Computed properties of Fr4RbBr5 (Immm)

The starting structure is a guess, made by putting other elements into another crystal's structure, with its cell estimated from like compounds, by learned potentials and a fit to DFT's volumes.

Method
HSE06: hybrid DFT (our DFT code), gave the structure
r2SCAN: meta-GGA DFT (our DFT code), relaxed for itself
PET-MAD-S 1.6+D3(BJ): machine-learned potential, relaxed for itself

Computing times, on virtual CPUs of a shared AMD EPYC server
Method | k-points | One run
HSE06 (our DFT code) | 5×5×5 | 1.9 min on 12 CPUs
HSE06 (VASP) | 3×3×3 | not given
r2SCAN (our DFT code) | 5×5×5 | 89 s on 2 CPUs
r2SCAN+rVV10 (our DFT code) | 5×5×5 | 43 s on 2 CPUs
HISS (our DFT code) | 3×3×3 | 2.2 min on 4 CPUs
PET-MAD-S 1.6+D3(BJ) | n/a | under 1 s on 1 CPU
One run is the wall time to compute the 10-atom cell from scratch, at fixed geometry with those k-points, plus any analysis of its bands, orbitals and charges, which differs between methods. Semilocal runs correct the energies, forces and stresses of HSE06 (VASP) and HISS (our DFT code) for a coarse k-mesh, and a single run's time leaves them out.

The formation energy's elemental references include the Br2 molecule.

Structure
The crystal is orthorhombic (Immm). Its primitive cell in extended XYZ format, in Å:
10
Lattice="-5.214 0 0 0 7.4194 0 2.607 -3.7097 -13.1052" pbc="T T T"
Br 0 3.71 0
Br 0 3.71 -10.694
Br -2.607 0 -2.411
Br 0 3.71 -5.294
Br -2.607 0 -7.811
Rb 0 0 0
Fr -2.607 3.71 -7.961
Fr 0 0 -5.144
Fr -2.607 3.71 -2.6
Fr 0 0 -10.505

Fr has 6 Br at 3.68 to 3.78 Å; Rb has 6 Br at 3.55 to 3.71 Å.

Stability
At 0 K, PBEsol in our DFT code finds no imaginary vibration at the zone centre, though PET-MAD-S 1.6+D3(BJ) finds a vibration that is very soft or unstable.

Properties
Property | HSE06 | r2SCAN | PET-MAD-S 1.6+D3(BJ)
Band gap (eV) | 4.98 | 4.45 | n/a
Formation energy (eV/atom) | −1.892 | −2.042 | −2.039
Volume per atom (Å³) | 50.70 | 50.01 | 47.75
Harmonic-mean electron mass (m_e) | n/a | 0.352 | n/a
Highest TO phonon at Γ (cm⁻¹) | n/a | n/a | 89

In HSE06 the gap is nearly direct; the valence edge is mainly Br p; the conduction edge is mainly Fr s and Br s.